Relaxed structures: Nb4GeSe8

Films of Nb4GeSe8 with (001) faces were cut to different thicknesses. Each has the bulk's composition, and bare surfaces. Indices refer to the conventional cell of the ordered crystal (F-43m). The in-plane lattice was held at the bulk's, and all atoms relaxed.

Nb4GeSe8 (F-43m), relaxed in PBEsol:
{"group": "F-43m", "cell": {"a": 10.399}, "sites": [["Ge", "4a", 0, 0, 0], ["Nb", "16e", 0.1024, 0.1024, 0.6024], ["Se", "16e", 0.1358, 0.1358, 0.3642], ["Se", "16e", 0.1378, 0.1378, 0.8622]]}

The (001) surface of Nb4GeSe8 (F-43m), 5.2 Å film, relaxed in r2SCAN:
13
Lattice="7.4414 0 0 0 7.4414 0 0 0 15.8698" pbc="T T F"
Se 0 1.73 6.185
Se 0 5.712 6.185
Se 3.721 1.707 6.589
Se 3.721 5.734 6.589
Nb 1.648 0 7.107
Nb 5.793 0 7.107
Ge 3.721 3.721 7.935
Nb 0 1.648 8.762
Nb 0 5.793 8.762
Se 1.707 3.721 9.28
Se 5.734 3.721 9.28
Se 1.73 0 9.685
Se 5.712 0 9.685

The (001) surface of Nb4GeSe8 (F-43m), 5.2 Å film, relaxed in PBEsol:
13
Lattice="7.3523 0 0 0 7.3523 0 0 0 15.8698" pbc="T T F"
Se 0 1.772 6.251
Se 0 5.58 6.251
Se 3.676 1.611 6.433
Se 3.676 5.741 6.433
Nb 1.666 0 7.077
Nb 5.686 0 7.077
Ge 3.676 3.676 7.935
Nb 0 1.666 8.793
Nb 0 5.686 8.793
Se 1.611 3.676 9.436
Se 5.741 3.676 9.436
Se 1.772 0 9.619
Se 5.58 0 9.619

The (001) surface of Nb4GeSe8 (F-43m), 10.4 Å film, relaxed in r2SCAN:
26
Lattice="7.4414 0 0 0 7.4414 0 0 0 21.0661" pbc="T T F"
Se 0 1.806 6.382
Se 0 5.636 6.382
Se 3.721 1.775 6.474
Se 3.721 5.666 6.474
Nb 1.696 0 7.017
Nb 5.746 0 7.017
Ge 3.721 3.721 7.951
Nb 0 1.403 8.94
Nb 0 6.039 8.94
Se 1.7 3.721 9.303
Se 5.741 3.721 9.303
Se 2.062 0 9.432
Se 5.379 0 9.432
Se 3.721 1.658 11.634
Se 3.721 5.783 11.634
Se 0 2.021 11.763
Se 0 5.421 11.763
Nb 2.318 3.721 12.126
Nb 5.123 3.721 12.126
Ge 0 0 13.115
Nb 3.721 2.025 14.049
Nb 3.721 5.416 14.049
Se 1.946 0 14.592
Se 5.496 0 14.592
Se 1.915 3.721 14.684
Se 5.526 3.721 14.684

The (001) surface of Nb4GeSe8 (F-43m), 10.4 Å film, relaxed in PBEsol:
26
Lattice="7.3523 0 0 0 7.3523 0 0 0 21.0661" pbc="T T F"
Se 3.676 1.634 6.411
Se 3.676 5.718 6.411
Se 0 1.856 6.483
Se 0 5.496 6.483
Nb 1.658 0 7.06
Nb 5.695 0 7.06
Ge 3.676 3.676 7.866
Nb 0 1.438 9.014
Nb 0 5.915 9.014
Se 1.642 3.676 9.34
Se 5.71 3.676 9.34
Se 2.038 0 9.472
Se 5.314 0 9.472
Se 3.676 1.638 11.594
Se 3.676 5.714 11.594
Se 0 2.034 11.726
Se 0 5.318 11.726
Nb 2.239 3.676 12.052
Nb 5.114 3.676 12.052
Ge 0 0 13.201
Nb 3.676 2.018 14.006
Nb 3.676 5.334 14.006
Se 1.82 3.676 14.583
Se 5.532 3.676 14.583
Se 2.042 0 14.655
Se 5.311 0 14.655

The (001) surface of Nb4GeSe8 (F-43m), 15.6 Å film, relaxed in r2SCAN:
39
Lattice="7.4414 0 0 0 7.4414 0 0 0 26.2625" pbc="T T F"
Se 3.721 1.734 6.399
Se 0 1.803 6.352
Se 0 5.638 6.352
Se 3.721 5.708 6.399
Nb 1.701 0 6.994
Nb 5.741 0 6.994
Ge 3.721 3.721 7.86
Nb 0 1.4 8.911
Nb 0 6.042 8.911
Se 1.695 3.721 9.253
Se 5.747 3.721 9.253
Se 2.069 0 9.419
Se 5.372 0 9.419
Se 0 2.031 11.675
Se 0 5.41 11.675
Se 3.721 1.712 11.76
Se 3.721 5.73 11.76
Nb 2.225 3.721 12.009
Nb 5.216 3.721 12.009
Ge 0 0 13.131
Nb 3.721 2.225 14.254
Nb 3.721 5.216 14.254
Se 1.712 3.721 14.502
Se 5.73 3.721 14.502
Se 2.031 0 14.588
Se 5.41 0 14.588
Se 0 2.069 16.844
Se 0 5.372 16.844
Se 3.721 1.695 17.01
Se 3.721 5.747 17.01
Nb 1.4 0 17.351
Nb 6.042 0 17.351
Ge 3.721 3.721 18.402
Nb 0 1.701 19.268
Nb 0 5.741 19.268
Se 1.803 0 19.91
Se 5.638 0 19.91
Se 1.734 3.721 19.863
Se 5.708 3.721 19.863

The (001) surface of Nb4GeSe8 (F-43m), 15.6 Å film, relaxed in PBEsol:
39
Lattice="7.3523 0 0 0 7.3523 0 0 0 26.2625" pbc="T T F"
Se 3.676 1.664 6.428
Se 3.676 5.688 6.428
Se 0 1.825 6.46
Se 0 5.528 6.46
Nb 1.677 0 7.069
Nb 5.676 0 7.069
Ge 3.676 3.676 7.887
Nb 0 1.415 8.992
Nb 0 5.937 8.992
Se 1.643 3.676 9.327
Se 5.71 3.676 9.327
Se 2.055 0 9.486
Se 5.297 0 9.486
Se 3.676 1.679 11.741
Se 0 2.03 11.689
Se 0 5.322 11.689
Se 3.676 5.674 11.741
Nb 2.176 3.676 12.043
Nb 5.177 3.676 12.043
Ge 0 0 13.131
Nb 3.676 2.176 14.22
Nb 3.676 5.177 14.22
Se 1.679 3.676 14.521
Se 5.674 3.676 14.521
Se 2.03 0 14.573
Se 5.322 0 14.573
Se 0 2.055 16.777
Se 0 5.297 16.777
Se 3.676 1.643 16.935
Se 3.676 5.71 16.935
Nb 1.415 0 17.27
Nb 5.937 0 17.27
Ge 3.676 3.676 18.375
Nb 0 1.677 19.194
Nb 0 5.676 19.194
Se 1.825 0 19.803
Se 5.528 0 19.803
Se 1.664 3.676 19.834
Se 5.688 3.676 19.834
